Relaxed surfaces of Ca3Sr2V3O13 (P-1)

Miller indices refer to the conventional cell with roughly a = 10.0 Å, b = 10.0 Å, c = 7.0 Å, alpha = 90.0°, beta = 90.0°, gamma = 120.0°. A slab's termination, or an adsorbate's site, needn't be the most stable one. Unless it was free, the lattice is the bulk crystal's, which may come from another functional.

A (01-1) slab with H added as an adsorbate (12 Ca, 1 H, 52 O, 8 Sr and 12 V atoms, net moment 1 μB), relaxed in r2SCAN+U with the first 23 atoms held:
85
Lattice="9.8294 0 0 4.8915 11.1261 0 0 0 26.957" pbc="T T F"
O 5.471 4.29 6.539
Sr 3.665 5.941 7.107
O 8.177 5.239 7.257
O 7.751 9.099 7.392
O 4.971 0.016 7.486
O 11.171 4.758 7.722
V 6.58 4.942 7.683
Ca 4.894 2.259 8.038
O 2.523 2.135 8.155
V 8.955 9.883 8.23
O 5.796 6.344 8.287
O 13.111 7.937 8.517
Ca 9.609 6.408 8.602
O 10.185 8.734 8.746
Ca 12.11 10.083 8.696
V 2.15 3.666 8.768
O 6.566 3.746 8.943
O 3.706 4.379 8.889
Sr 6.054 8.672 9.326
O 6.788 1.039 9.427
Sr 8.749 2.697 9.622
O 14.246 10.648 9.578
O 8.214 10.387 9.71
O 11.329 6.444 10.202
O 8.055 7.441 10.221
V 12.669 7.481 10.155
O 11.223 3.312 10.276
O 9.934 0.637 10.381
O 4.565 2.215 10.526
O 8.971 4.938 10.53
Ca 2.383 1.136 10.627
Ca 5.124 4.626 10.592
V 6.055 1.451 10.918
O 4.16 6.771 10.928
O 12.153 8.961 10.85
Ca 9.722 8.93 11.219
V 8.125 6.159 11.357
O 7.187 2.503 11.644
O 5.855 0.035 11.837
O 5.526 8.96 11.829
O 6.636 5.6 11.983
Sr 11.042 4.987 12.244
Sr 13.461 10.657 12.176
O 8.035 10.005 12.49
O 3.937 4.486 12.625
O 9.151 6.705 12.585
O 2.563 2.076 12.845
V 6.521 9.476 13.086
Ca 4.984 6.605 13.33
O 10.506 8.88 13.501
V 3.738 3.087 13.564
O 12.34 6.683 13.609
Ca 9.54 11.014 13.836
O 5.209 2.277 13.908
Ca 7.358 3.424 13.851
O 5.686 10.721 13.89
O 9.652 3.872 14.009
O 8.384 1.207 14.23
O 6.547 8.189 14.231
V 11.82 8.171 14.282
O 13.153 9.211 14.261
Sr 1.008 1.843 14.827
O 6.404 5.217 14.806
O 10.253 4.931 14.864
O 3.095 3.512 15.103
Sr 8.595 6.971 15.077
O 3.189 0.768 15.471
O 6.048 0.141 15.555
V 7.613 0.837 15.72
Ca 12.288 5.596 15.72
O 4.413 6.873 15.878
O 11.317 7.711 15.901
Ca 5.022 9.206 15.862
O 8.834 9.311 16.136
Ca 4.875 2.173 16.372
O 7.229 2.346 16.376
V 5.774 5.827 16.394
V 8.049 10.708 16.737
O 13.271 10.84 16.768
O 7.092 6.643 17.023
O 6.449 10.439 17.166
O 4.828 4.353 17.314
Sr 10.96 9.685 17.319
O 4.272 0.244 17.879
H 4.992 4.416 18.259

A (01-1) slab with H added as an adsorbate (12 Ca, 1 H, 52 O, 8 Sr and 12 V atoms, net moment 1 μB), relaxed in r2SCAN+U with the first 23 atoms held:
85
Lattice="9.8294 0 0 4.8915 11.1261 0 0 0 26.957" pbc="T T F"
O 5.471 4.29 6.539
Sr 3.665 5.941 7.107
O 8.177 5.239 7.257
O 7.751 9.099 7.392
O 4.971 0.016 7.486
O 11.171 4.758 7.722
V 6.58 4.942 7.683
Ca 4.894 2.259 8.038
O 2.523 2.135 8.155
V 8.955 9.883 8.23
O 5.796 6.344 8.287
O 13.111 7.937 8.517
Ca 9.609 6.408 8.602
O 10.185 8.734 8.746
Ca 12.11 10.083 8.696
V 2.15 3.666 8.768
O 6.566 3.746 8.943
O 3.706 4.379 8.889
Sr 6.054 8.672 9.326
O 6.788 1.039 9.427
Sr 8.749 2.697 9.622
O 14.246 10.648 9.578
O 8.214 10.387 9.71
V 12.65 7.475 10.141
O 11.308 6.444 10.195
O 8.036 7.432 10.222
O 11.22 3.312 10.275
O 9.934 0.635 10.384
O 4.58 2.216 10.523
Ca 2.39 1.131 10.606
Ca 5.13 4.605 10.617
O 8.926 4.929 10.564
V 6.068 1.453 10.92
O 4.153 6.749 10.881
O 12.159 8.952 10.855
Ca 9.741 8.909 11.242
V 8.093 6.168 11.376
O 7.192 2.505 11.66
O 5.874 0.034 11.835
O 5.532 8.923 11.825
O 6.607 5.636 12.05
Sr 13.48 10.648 12.192
Sr 11.006 4.975 12.26
O 8.07 9.977 12.478
O 3.895 4.471 12.632
O 9.154 6.734 12.567
O 2.696 1.908 12.822
V 6.558 9.451 13.067
Ca 4.832 6.811 13.153
O 12.255 6.711 13.505
V 3.737 3.047 13.552
O 10.498 8.909 13.573
Ca 9.549 11.074 13.812
Ca 7.456 3.354 13.932
O 5.725 10.683 13.874
O 5.249 2.353 14
O 9.73 3.809 14.062
O 6.613 8.155 14.189
O 13.225 9.132 14.215
O 8.399 1.164 14.257
V 11.837 8.162 14.29
O 10.263 4.979 14.816
Sr 1.055 1.737 14.862
O 2.951 3.41 15.02
Sr 8.682 7.025 15.014
O 6.898 5.197 15.169
O 3.257 0.707 15.503
O 4.459 6.734 15.461
O 6.06 0.07 15.557
V 7.624 0.756 15.747
Ca 2.572 5.519 15.698
O 11.391 7.672 15.92
Ca 5.123 9.034 15.916
V 5.678 5.669 16.296
O 8.815 9.208 16.315
Ca 4.881 2.199 16.447
O 7.246 2.253 16.438
V 8.076 10.682 16.801
O 13.279 10.738 16.769
O 4.646 4.472 16.992
O 6.367 7.281 17.123
O 6.454 10.494 17.181
Sr 10.989 9.642 17.352
O 4.29 0.23 17.938
H 6.796 7.28 17.98

A (01-1) slab with H added as an adsorbate (12 Ca, 1 H, 52 O, 8 Sr and 12 V atoms, net moment 1 μB), relaxed in r2SCAN+U with the first 23 atoms held:
85
Lattice="9.8294 0 0 4.8915 11.1261 0 0 0 26.957" pbc="T T F"
O 5.471 4.29 6.539
Sr 3.665 5.941 7.107
O 8.177 5.239 7.257
O 7.751 9.099 7.392
O 4.971 0.016 7.486
O 11.171 4.758 7.722
V 6.58 4.942 7.683
Ca 4.894 2.259 8.038
O 2.523 2.135 8.155
V 8.955 9.883 8.23
O 5.796 6.344 8.287
O 13.111 7.937 8.517
Ca 9.609 6.408 8.602
O 10.185 8.734 8.746
Ca 12.11 10.083 8.696
V 2.15 3.666 8.768
O 6.566 3.746 8.943
O 3.706 4.379 8.889
Sr 6.054 8.672 9.326
O 6.788 1.039 9.427
Sr 8.749 2.697 9.622
O 14.246 10.648 9.578
O 8.214 10.387 9.71
O 11.332 6.437 10.209
O 8.07 7.453 10.232
V 12.662 7.485 10.151
O 11.213 3.32 10.269
O 9.936 0.64 10.373
O 4.571 2.209 10.522
Ca 2.384 1.138 10.606
Ca 5.13 4.629 10.582
O 8.964 4.94 10.554
V 6.057 1.445 10.92
O 4.169 6.79 10.913
O 12.15 8.962 10.851
Ca 9.723 8.953 11.247
V 8.124 6.173 11.371
O 7.195 2.509 11.626
O 5.566 8.955 11.835
O 5.873 0.038 11.856
O 6.622 5.626 11.973
Sr 13.484 10.653 12.174
Sr 11.026 4.988 12.272
O 8.071 10.029 12.534
O 3.916 4.504 12.575
O 9.139 6.708 12.613
O 2.541 2.076 12.774
V 6.558 9.475 13.101
Ca 4.931 6.698 13.224
V 3.713 3.092 13.497
O 12.328 6.671 13.625
O 10.499 8.866 13.554
Ca 7.361 3.368 13.799
O 5.188 2.305 13.875
O 5.696 10.698 13.905
Ca 9.605 11.022 13.925
O 9.634 3.919 14.095
O 8.419 1.238 14.202
O 6.582 8.174 14.226
O 13.158 9.207 14.237
V 11.828 8.159 14.315
O 6.382 5.211 14.733
Sr 1.038 1.842 14.764
O 2.997 3.509 14.995
O 10.212 4.981 14.972
Sr 8.607 6.996 15.122
O 3.174 0.789 15.484
O 6.007 0.287 15.703
V 7.732 0.759 15.721
O 4.466 6.896 15.736
Ca 2.525 5.567 15.776
O 11.363 7.718 15.943
Ca 5.024 9.197 15.865
V 5.688 5.73 16.227
O 8.803 9.317 16.166
O 7.175 2.518 16.333
Ca 4.808 2.242 16.398
H 7.732 3.114 16.841
V 8.011 10.728 16.755
O 13.232 10.67 16.792
O 4.789 4.489 17
O 6.94 6.463 17.05
O 6.402 10.464 17.154
Sr 10.928 9.735 17.354
O 4.17 0.253 17.938

A (01-1) slab with H added as an adsorbate (12 Ca, 1 H, 52 O, 8 Sr and 12 V atoms, net moment 1 μB), relaxed in r2SCAN+U with the first 23 atoms held:
85
Lattice="9.8294 0 0 4.8915 11.1261 0 0 0 26.957" pbc="T T F"
O 5.471 4.29 6.539
Sr 3.665 5.941 7.107
O 8.177 5.239 7.257
O 7.751 9.099 7.392
O 4.971 0.016 7.486
O 11.171 4.758 7.722
V 6.58 4.942 7.683
Ca 4.894 2.259 8.038
O 2.523 2.135 8.155
V 8.955 9.883 8.23
O 5.796 6.344 8.287
O 13.111 7.937 8.517
Ca 9.609 6.408 8.602
O 10.185 8.734 8.746
Ca 12.11 10.083 8.696
V 2.15 3.666 8.768
O 6.566 3.746 8.943
O 3.706 4.379 8.889
Sr 6.054 8.672 9.326
O 6.788 1.039 9.427
Sr 8.749 2.697 9.622
O 14.246 10.648 9.578
O 8.214 10.387 9.71
V 12.651 7.472 10.139
O 11.31 6.439 10.188
O 8.024 7.426 10.219
O 11.219 3.311 10.275
O 9.938 0.637 10.378
O 4.58 2.217 10.527
Ca 2.392 1.13 10.611
Ca 5.127 4.596 10.629
O 8.922 4.929 10.559
V 6.071 1.456 10.921
O 4.157 6.739 10.87
O 12.163 8.946 10.859
Ca 9.739 8.908 11.241
V 8.089 6.164 11.374
O 7.189 2.508 11.667
O 5.883 0.031 11.829
O 5.537 8.905 11.835
O 6.614 5.626 12.075
Sr 13.483 10.661 12.187
Sr 11.008 4.971 12.251
O 9.164 6.742 12.547
O 8.067 9.986 12.471
O 3.874 4.479 12.65
O 2.706 1.904 12.827
Ca 4.826 6.841 13.134
V 6.557 9.465 13.073
O 12.241 6.737 13.48
V 3.73 3.05 13.566
O 10.475 8.915 13.589
O 5.708 10.713 13.832
Ca 9.556 11.098 13.788
O 5.25 2.371 14.009
Ca 7.449 3.391 13.986
O 9.733 3.805 14.059
O 6.622 8.193 14.221
O 13.224 9.148 14.206
O 8.379 1.176 14.271
V 11.836 8.178 14.283
O 10.284 4.988 14.777
Sr 1.047 1.723 14.881
O 2.943 3.384 15.044
Sr 8.729 7.048 14.975
O 6.961 5.257 15.275
O 4.46 6.708 15.398
O 3.254 0.656 15.476
O 6.039 0.053 15.558
Ca 2.583 5.515 15.68
V 7.595 0.757 15.752
O 11.404 7.679 15.913
Ca 5.078 9.034 15.943
V 5.656 5.692 16.33
O 7.206 2.25 16.444
O 8.775 9.154 16.402
Ca 4.844 2.193 16.455
V 8.054 10.666 16.802
O 13.252 10.74 16.776
O 4.627 4.474 16.983
O 6.421 10.53 17.16
O 6.054 7.317 17.294
Sr 10.97 9.637 17.368
O 4.256 0.251 17.928
H 6.641 7.347 18.052

A (01-1) slab (12 Ca, 52 O, 8 Sr and 12 V atoms), relaxed in r2SCAN+U with the first 23 atoms held:
84
Lattice="9.8294 0 0 4.8915 11.1261 0 0 0 26.957" pbc="T T F"
O 5.471 4.29 6.539
Sr 3.665 5.941 7.107
O 8.177 5.239 7.257
O 7.751 9.099 7.392
O 4.971 0.016 7.486
O 11.171 4.758 7.722
V 6.58 4.942 7.683
Ca 4.894 2.259 8.038
O 2.523 2.135 8.155
V 8.955 9.883 8.23
O 5.796 6.344 8.287
O 13.111 7.937 8.517
Ca 9.609 6.408 8.602
O 10.185 8.734 8.746
Ca 12.11 10.083 8.696
V 2.15 3.666 8.768
O 6.566 3.746 8.943
O 3.706 4.379 8.889
Sr 6.054 8.672 9.326
O 6.788 1.039 9.427
Sr 8.749 2.697 9.622
O 14.246 10.648 9.578
O 8.214 10.387 9.71
V 12.658 7.481 10.15
O 11.319 6.446 10.21
O 8.066 7.45 10.224
O 11.22 3.319 10.274
O 9.934 0.636 10.382
O 4.569 2.21 10.521
Ca 2.384 1.136 10.611
Ca 5.12 4.614 10.595
O 8.959 4.938 10.554
V 6.058 1.449 10.918
O 4.156 6.771 10.914
O 12.153 8.96 10.85
Ca 9.729 8.93 11.234
V 8.114 6.17 11.366
O 7.186 2.51 11.64
O 5.865 0.035 11.842
O 5.536 8.931 11.846
O 6.611 5.631 11.967
Sr 13.471 10.648 12.175
Sr 11.022 4.998 12.281
O 8.051 10.012 12.486
O 3.903 4.483 12.602
O 9.124 6.712 12.609
O 2.589 2.007 12.812
V 6.547 9.473 13.088
Ca 4.931 6.711 13.22
V 3.715 3.073 13.53
O 10.5 8.874 13.543
O 12.336 6.688 13.608
Ca 7.39 3.381 13.846
Ca 9.549 11.041 13.842
O 5.207 2.316 13.922
O 5.702 10.706 13.897
O 9.671 3.882 14.077
O 8.382 1.195 14.186
O 6.595 8.195 14.232
O 13.164 9.206 14.247
V 11.828 8.167 14.308
O 6.434 5.251 14.746
Sr 1.026 1.817 14.84
O 10.248 4.996 14.884
O 2.986 3.481 15.024
Sr 8.608 6.981 15.133
O 3.224 0.777 15.482
O 6.059 0.139 15.56
V 7.616 0.849 15.69
O 4.473 6.916 15.71
Ca 2.547 5.563 15.759
Ca 5.047 9.243 15.847
O 11.373 7.714 15.941
V 5.7 5.764 16.226
O 8.844 9.301 16.193
O 7.242 2.382 16.3
Ca 4.877 2.269 16.407
O 13.303 10.88 16.742
V 8.073 10.727 16.757
O 4.788 4.511 16.974
O 6.908 6.546 17.06
O 6.46 10.478 17.157
Sr 10.981 9.71 17.35
O 4.284 0.261 17.903
